Relaxed point defects in BiSc3B4O12 (R32)

Each is one defect in a periodic cell, named by the atoms that it adds and removes. Nearby atoms may have rearranged, and its site needn't be the most stable one. Unless it was free, the lattice is the bulk crystal's, which may come from another functional.

Bi in place of one O atom (B16Bi5O47Sc12, charge -2, atomic moments summing to 0.7 μB), loosely relaxed in r2SCAN:
80
Lattice="-4.906 -8.4975 0 4.906 -8.4975 0 0 -5.665 10.5476" pbc="T T T"
Sc 2.142 -3.937 0.074
O 0.645 -10.255 1.022
O 2.131 -8.034 0.953
O 0.719 -12.606 1.246
B -0.001 -11.461 1.157
O -0.825 -7.505 1.225
B 2.668 -6.795 1.227
O -2.928 -6.417 1.214
O 1.854 -5.68 1.234
O -1.168 -4.117 1.208
O -1.354 -11.494 1.273
B -2.211 -7.572 1.281
O 3.806 -10.229 1.433
O -2.851 -8.782 1.385
B -0.469 -2.947 1.426
O -0.895 -15.232 1.466
O 0.888 -3.055 1.619
Sc 2.052 -9.609 2.315
Sc 0.504 -14.172 2.574
Sc -2.466 -10.419 2.596
Bi -0.018 -5.677 2.603
O 1.918 -11.271 3.521
O -0.766 -9.64 3.503
O 1.035 -8.118 3.471
O 1.107 -15.766 3.742
B -0.291 -8.381 3.735
O 2.185 -13.565 3.806
O -0.836 -13.363 3.78
B 2.756 -12.328 3.781
B 0.712 -17.009 3.964
B -2.143 -13.127 3.982
O -0.786 -3.763 3.992
O -2.658 -11.876 4.118
O -3.433 -9.595 4.138
O 1.844 -5.667 4.052
O -0.99 -7.309 4.218
Bi 3.627 -9.15 4.624
Sc 2.311 -15.06 5.267
Sc -4.369 -11.294 5.287
Bi 0.216 -10.938 5.263
Sc 1.903 -7.139 5.336
O 2.045 -16.695 6.509
O -1.454 -14.971 6.498
O 0.796 -14.157 6.473
O -4.128 -13.034 6.512
O 3.502 -13.982 6.562
B -0.565 -13.913 6.559
B -2.272 -9.421 6.71
B -0.049 -5.611 6.657
O -1.041 -12.666 6.799
O -3.058 -10.543 6.754
O 0.498 -6.879 6.778
O 1.798 -11.435 6.895
O -0.908 -9.531 6.861
O -0.855 -19.223 7.101
B 2.708 -10.43 7.109
O 2.277 -9.122 7.312
Bi -0.252 -16.921 7.351
Sc 2.132 -13.208 7.912
Sc -2.731 -12.316 7.904
Sc 0.391 -8.502 8.109
O 1.755 -14.931 9.017
B 2.579 -16.024 9.149
O -3.143 -13.986 9.09
O 3.759 -12.715 9.106
O -0.956 -7.301 9.119
B -0.551 -19.938 9.246
O 0.681 -12.529 9.241
O 0.821 -19.899 9.252
O 2.092 -17.266 9.304
O -1.089 -15.174 9.343
B -2.437 -15.147 9.349
O -1.426 -11.47 9.285
B -0.066 -11.382 9.276
O 0.536 -10.153 9.37
O -1.306 -18.876 9.617
O -3.205 -16.262 9.618
Sc 0.333 -14.233 10.379
Bi 4.845 -14.188 10.52
Sc -2.733 -10.378 10.471

Bi in place of one Sc atom (B16Bi5O48Sc11, charge +2), loosely relaxed in r2SCAN:
80
Lattice="-4.906 -8.4975 0 4.906 -8.4975 0 0 -5.665 10.5476" pbc="T T T"
Sc 2.205 -13.147 0.01
Bi 0.429 -8.5 0.002
Bi 4.887 -8.5 0.004
O -0.863 -7.388 1.222
O 1.953 -5.528 1.192
O -1.165 -4.026 1.24
O 0.672 -12.525 1.334
B -0.027 -11.361 1.299
O -1.383 -11.305 1.285
O 0.726 -10.16 1.303
O 2.02 -7.907 1.287
B -2.272 -7.502 1.298
B 2.682 -6.666 1.293
O -2.945 -6.331 1.293
O 0.896 -2.87 1.341
B -0.474 -2.84 1.32
O -0.868 -15.247 1.44
O 3.793 -10.113 1.399
O -2.906 -8.698 1.383
Sc -2.69 -10.332 2.642
Sc 0.46 -14.173 2.651
Sc 2.3 -9.543 2.716
Bi 0.001 -5.572 2.743
O -1.112 -9.69 3.845
O 0.712 -15.813 3.945
O 2.025 -13.553 3.926
O -0.84 -13.13 3.874
O 1.963 -11.187 3.869
B -0.435 -8.493 3.943
O 0.937 -8.502 3.943
B 0.026 -17.002 3.96
B -2.21 -13.155 3.961
B 2.68 -12.358 3.951
O -2.899 -11.973 3.953
O -4.203 -9.698 3.959
O 3.553 -8.5 3.98
O -1.086 -7.276 4.029
O 1.968 -5.826 4.044
O -0.846 -3.867 4.063
Sc 2.234 -15.184 5.255
Sc -4.414 -11.333 5.277
Bi -0.022 -11.335 5.27
Sc 2.234 -7.48 5.289
O -0.847 -18.797 6.482
O 1.969 -16.836 6.498
O -1.086 -15.391 6.515
B -0.436 -14.173 6.6
O 0.935 -14.161 6.598
O 3.552 -14.167 6.564
O -4.204 -12.969 6.586
O -2.9 -10.69 6.594
B 2.679 -10.308 6.592
B -2.21 -9.509 6.584
O 2.023 -9.113 6.617
O 0.712 -6.854 6.599
B 0.025 -5.666 6.584
O -1.114 -12.976 6.7
O 1.962 -11.478 6.675
O -0.84 -9.537 6.67
Bi 0.008 -17.097 7.793
Sc 2.301 -13.125 7.825
Sc -2.694 -12.332 7.898
Sc 0.457 -8.491 7.89
O 3.792 -12.553 9.146
O -0.87 -7.417 9.106
B -0.473 -19.826 9.226
O 0.897 -19.798 9.207
B -2.275 -15.166 9.245
O -2.909 -13.97 9.16
O 0.727 -12.506 9.24
B -0.027 -11.305 9.245
O 0.672 -10.141 9.21
O -1.165 -18.641 9.304
O -2.948 -16.338 9.251
B 2.68 -15.998 9.251
O -0.865 -15.281 9.32
O 2.016 -14.759 9.257
O -1.383 -11.361 9.26
O 1.953 -17.138 9.354
Sc 2.206 -9.52 10.541

Bi in place of one Sc atom (B16Bi5O48Sc11, charge +1, atomic moments summing to 0.9 μB), loosely relaxed in r2SCAN:
80
Lattice="-4.906 -8.4975 0 4.906 -8.4975 0 0 -5.665 10.5476" pbc="T T T"
Bi -4.875 -8.503 0.002
Bi 0.325 -8.5 -0.001
Sc 2.185 -3.86 0.022
O -3.088 -6.379 1.154
O 1.936 -5.56 1.188
O 0.641 -12.573 1.294
B -0.022 -11.383 1.326
O -1.387 -11.324 1.298
B -2.307 -7.476 1.316
B 2.657 -6.711 1.324
O -1.206 -4.034 1.253
O -0.888 -15.266 1.433
O 0.728 -10.213 1.385
O 3.813 -10.12 1.416
O -2.88 -8.714 1.397
O 1.985 -7.922 1.362
O -0.929 -7.282 1.357
B -0.486 -2.861 1.354
O 0.88 -2.946 1.43
Sc 0.448 -14.2 2.619
Sc -2.677 -10.346 2.658
Sc 2.284 -9.559 2.714
Bi 0.017 -5.574 2.723
O 2.113 -13.612 3.799
O 0.731 -15.829 3.919
O -0.808 -13.143 3.864
B 2.7 -12.382 3.91
O 1.937 -11.242 3.857
O -1.123 -9.687 3.865
B 0.034 -17.013 3.959
B -2.18 -13.178 3.973
O -2.864 -11.992 3.98
O -4.188 -9.706 3.964
O 0.958 -8.594 4.05
B -0.411 -8.513 4.003
O 3.563 -8.522 3.991
O -1.014 -7.28 4.104
O 2.013 -5.855 4.057
O -0.836 -3.837 4.062
Sc 2.255 -15.178 5.234
Sc -4.4 -11.333 5.271
Bi -0.018 -11.336 5.273
Sc 2.259 -7.487 5.31
O -1.013 -15.386 6.441
O -0.836 -18.828 6.482
O 2.013 -16.81 6.487
B -0.412 -14.153 6.541
O 0.957 -14.071 6.494
O 3.563 -14.146 6.553
O -4.188 -12.96 6.581
O -2.866 -10.673 6.566
B 2.7 -10.283 6.633
B -2.181 -9.488 6.572
O 0.732 -6.837 6.625
B 0.034 -5.654 6.585
O -1.125 -12.979 6.679
O 1.938 -11.424 6.687
O -0.808 -9.522 6.68
O 2.111 -9.054 6.744
Bi 0.017 -17.088 7.816
Sc 2.283 -13.108 7.828
Sc -2.675 -12.321 7.886
Sc 0.448 -8.465 7.926
O 0.88 -19.72 9.115
O -2.881 -13.952 9.148
O 3.814 -12.546 9.129
O -0.888 -7.398 9.111
B -0.486 -19.805 9.191
B 2.657 -15.955 9.22
O -0.929 -15.384 9.189
B -2.307 -15.19 9.228
O 1.984 -14.745 9.18
O 0.728 -12.453 9.159
O -1.387 -11.342 9.246
B -0.022 -11.283 9.217
O 0.641 -10.093 9.25
O -1.206 -18.633 9.292
O 1.936 -17.107 9.356
O -3.089 -16.288 9.39
Sc 2.188 -18.806 10.525
